Relaxed structures from a DFT study of these cases:
- solid Ga(C14H26N3)(Et)2 (C14H26N3 has SMILES CC(C)(C)NCc1ccc(CNC(C)(C)C)[n-]1); molecular crystal, 4 formula units per primitive cell, hypothetical packing copied from the Al analogue
- gaseous Ga(C14H26N3)(Et)2 (C14H26N3 has SMILES CC(C)(C)NCc1ccc(CNC(C)(C)C)[n-]1); 4 formula units per primitive cell, hypothetical packing copied from the Al analogue

They can include metastable forms, forms that only their symmetry keeps from distorting, and reference structures, such as a clean host or a free molecule. Many lattices were held, and may come from another functional.

The crystal (GaC18H36N3), relaxed in rev-vdW-DF2 with the lattice free:
{"group": "P2_1/c", "cell": {"a": 10.341, "b": 17.697, "c": 10.67, "beta": 103.24}, "sites": [["C", "4e", 0.0225, 0.6076, 0.2445], ["C", "4e", 0.0678, 0.0946, 0.9277], ["C", "4e", 0.1611, 0.5884, 0.3252], ["C", "4e", 0.1685, 0.1953, 0.8152], ["C", "4e", 0.1756, 0.048, 0.5865], ["C", "4e", 0.1809, 0.6495, 0.8981], ["C", "4e", 0.1953, 0.1385, 0.9265], ["C", "4e", 0.2406, 0.1816, 0.0539], ["C", "4e", 0.2669, 0.7375, 0.0807], ["C", "4e", 0.2772, 0.0992, 0.5445], ["C", "4e", 0.3058, 0.6762, 0.9949], ["C", "4e", 0.3469, 0.0119, 0.2341], ["C", "4e", 0.3592, 0.5531, 0.6584], ["C", "4e", 0.4053, 0.7086, 0.9217], ["C", "4e", 0.4322, 0.1112, 0.911], ["C", "4e", 0.4704, 0.0475, 0.2629], ["C", "4e", 0.4861, 0.6202, 0.1693], ["C", "4e", 0.4907, 0.5544, 0.6466], ["Ga", "4e", 0.2487, 0.5049, 0.2519], ["H", "4e", 0.0096, 0.6337, 0.5559], ["H", "4e", 0.0257, 0.6263, 0.1466], ["H", "4e", 0.0265, 0.1528, 0.2117], ["H", "4e", 0.0294, 0.0655, 0.8353], ["H", "4e", 0.0441, 0.058, 0.2677], ["H", "4e", 0.0854, 0.0799, 0.5919], ["H", "4e", 0.0855, 0.0522, 0.0056], ["H", "4e", 0.0863, 0.2325, 0.8259], ["H", "4e", 0.1063, 0.6291, 0.9491], ["H", "4e", 0.1373, 0.6962, 0.8338], ["H", "4e", 0.1397, 0.167, 0.7214], ["H", "4e", 0.1418, 0.0034, 0.5143], ["H", "4e", 0.1558, 0.5731, 0.4241], ["H", "4e", 0.1626, 0.222, 0.0646], ["H", "4e", 0.2027, 0.7139, 0.1404], ["H", "4e", 0.2046, 0.6031, 0.838], ["H", "4e", 0.212, 0.7172, 0.52], ["H", "4e", 0.2272, 0.6382, 0.3343], ["H", "4e", 0.2366, 0.1266, 0.4505], ["H", "4e", 0.2546, 0.232, 0.8157], ["H", "4e", 0.258, 0.0311, 0.2632], ["H", "4e", 0.2592, 0.1428, 0.1365], ["H", "4e", 0.283, 0.5948, 0.6209], ["H", "4e", 0.3088, 0.044, 0.987], ["H", "4e", 0.3123, 0.1448, 0.6146], ["H", "4e", 0.3317, 0.2144, 0.0564], ["H", "4e", 0.3542, 0.7364, 0.6448], ["H", "4e", 0.3634, 0.7412, 0.3658], ["H", "4e", 0.3664, 0.0671, 0.5358], ["H", "4e", 0.3731, 0.5667, 0.0125], ["H", "4e", 0.4196, 0.1639, 0.854], ["H", "4e", 0.4296, 0.6662, 0.8548], ["H", "4e", 0.4318, 0.1417, 0.3719], ["H", "4e", 0.469, 0.6633, 0.2391], ["H", "4e", 0.4854, 0.126, 0.0101], ["H", "4e", 0.498, 0.7261, 0.9887], ["N", "4e", 0.2973, 0.0806, 0.9093], ["N", "4e", 0.3599, 0.6094, 0.074], ["N", "4e", 0.4429, 0.5067, 0.2907]]}

A free molecule (18 C, 1 Ga, 36 H and 3 N atoms), relaxed in rev-vdW-DF2:
58
pbc="F F F"
H -4.017 2.15 -1.578
H -4.857 -0.005 -0.126
H 0.039 0.969 -2.455
H -1.395 2.984 -2.337
H -0.747 3.18 -0.693
H 2.075 3.095 -0.348
H 1.067 4.329 -1.154
H 2.741 4.072 -1.684
H 0.67 2.439 -4.397
H 1.871 3.718 -4.086
H 0.199 3.921 -3.522
H 2.874 1.062 -1.647
H 3.401 2.051 -3.037
H 2.235 0.726 -3.279
H -1.552 -4.186 1.315
H -0.082 -4.616 2.21
H 0.039 -3.601 0.751
H -2.668 -3.121 3.324
H -1.76 -1.968 4.344
H -1.297 -3.687 4.302
H 1.408 -2.04 2.287
H 0.631 -1.286 3.704
H 1.056 -3.015 3.739
H 3.106 1.111 0.767
H 3.041 1.62 2.464
H 2.889 -0.096 2.041
H -0.392 -1.324 -2.545
H -0.766 -2.636 -1.432
H 0.562 -2.822 -2.596
H -2.332 -2.419 0.322
H -3.295 -1.759 1.664
H 0.818 2.108 1.329
H 0.608 0.907 2.595
H 1.902 -1.053 -1.403
H 1.468 -2.309 -0.258
H -1.287 -0.612 2.383
C -3.391 1.435 -1.049
C -3.83 0.318 -0.282
C -2.002 1.457 -0.974
C -2.685 -0.296 0.212
N 0.268 1.703 -1.772
N -1.581 0.4 -0.21
C -0.983 2.43 -1.471
C 1.838 3.561 -1.315
C 1.006 3.186 -3.659
C 2.544 1.528 -2.587
C -0.571 -3.811 1.641
C -1.666 -2.85 3.689
C 0.682 -2.204 3.096
C 2.603 0.922 1.73
C 0.069 -2.105 -1.917
C 1.392 2.505 -2.333
C -2.444 -1.548 0.991
C -0.695 -2.569 2.531
C 1.082 1.074 1.611
C 1.041 -1.511 -0.89
N -1.157 -1.392 1.724
Ga 0.223 -0.12 0.272

A free molecule (18 C, 1 Ga, 36 H and 3 N atoms), relaxed in rev-vdW-DF2:
58
pbc="F F F"
H 4.256 0.381 1.926
H 2.658 -0.857 3.764
H 1.193 2.283 -0.627
H 3.542 1.662 -0.593
H 3.049 0.124 -1.334
H 2.271 4.019 -2
H 2.596 3.638 -3.71
H 3.594 2.902 -2.438
H -0.539 1.704 -3.016
H 0.206 2.975 -4.025
H -0.172 3.305 -2.317
H 3.064 0.629 -3.426
H 1.943 1.301 -4.626
H 1.378 0.046 -3.492
H -2.825 -0.645 3.622
H -4.266 -1.141 2.714
H -3.161 0.077 2.025
H -1.944 -3.016 3.796
H -1.857 -4.047 2.341
H -3.438 -3.58 3.017
H -3.193 -1.447 -0.056
H -2.571 -3.116 0.059
H -4.144 -2.704 0.784
H 0.877 -2.844 -0.61
H 0.774 -3.152 -2.356
H 1.779 -1.827 -1.73
H -0.198 2.797 1.169
H -1.207 1.788 2.2
H -1.902 3.23 1.428
H -0.74 -0.284 3.235
H -0.047 -1.902 3.469
H -1.319 -1.947 -1.614
H -0.395 -0.903 -2.679
H -1.669 2.153 -0.846
H -2.622 1.111 0.195
H -0.576 -2.326 1.136
C 3.201 0.136 1.817
C 2.371 -0.52 2.77
C 2.409 0.384 0.701
C 1.11 -0.627 2.195
N 1.474 1.5 -1.233
N 1.141 -0.079 0.939
C 2.715 0.929 -0.655
C 2.571 3.215 -2.693
C 0.185 2.532 -3.018
C 2.02 0.933 -3.591
C -3.209 -0.851 2.612
C -2.413 -3.226 2.823
C -3.126 -2.33 0.597
C 0.819 -2.352 -1.597
C -1.215 2.38 1.271
C 1.581 2.039 -2.625
C -0.205 -1.102 2.722
C -2.437 -1.98 1.92
C -0.371 -1.39 -1.689
C -1.609 1.526 0.059
N -1.051 -1.529 1.581
Ga -0.354 0.024 -0.292
